Relaxed structures from a DFT study of cleavage through a sheet of Bi on Al sites in the (111) plane of Al (Fm-3m); 3.63 Bi per nm² or 1 per 4 primitive cells of the plane, neutral cell, cut between atomic planes 2.30 Å apart

They can include metastable forms, forms that only their symmetry keeps from distorting, and reference structures, such as a clean host or a free molecule. Many lattices were held, and may come from another functional. Learned potentials proposed many of the starting structures, and made any amorphous part.

A slab (27 Al and 1 Bi atoms), relaxed in r2SCAN with the first 4 atoms held:
28
Lattice="5.6401 0 0 2.82 4.8844 0 0 0 26.3" pbc="T T F"
Al 1.406 0.814 13.158
Al 4.226 0.814 13.158
Al 2.816 3.256 13.158
Al 5.637 3.256 13.158
Al 1.406 0.817 6.228
Al 4.226 0.819 6.212
Al 2.818 3.259 6.212
Al 5.635 3.259 6.212
Al 2.82 1.634 8.539
Al 5.633 1.634 8.539
Al 4.226 4.069 8.538
Al 7.047 4.074 8.528
Al 2.815 0.003 10.841
Al 5.638 0.003 10.841
Al 7.047 2.443 10.842
Al 4.226 2.444 10.851
Al 2.818 1.628 15.459
Al 5.635 1.628 15.459
Al 4.226 4.066 15.46
Al 7.047 4.068 15.515
Al 0.02 0.009 17.762
Al 2.793 0.009 17.762
Al 1.406 2.41 17.765
Al 4.226 2.438 17.784
Al 4.226 0.802 20.061
Al 2.81 3.267 20.063
Al 5.643 3.267 20.063
Bi 1.406 0.832 21.308

A periodic cell of the crystal with a sheet of the guest (Al27Bi), relaxed in r2SCAN with its height free:
{"group": "R-3m", "cell": {"a": 5.64, "c": 49.306}, "sites": [["Al", "6c", 0, 0, 0.1432], ["Al", "6c", 0, 0, 0.2853], ["Al", "6c", 0, 0, 0.4307], ["Al", "9e", 0, 0.5, 0], ["Al", "18h", 0.0008, 0.5004, 0.8565], ["Al", "18h", 0.0023, 0.5011, 0.43], ["Al", "18h", 0.0082, 0.5041, 0.2822], ["Bi", "3a", 0, 0, 0]]}
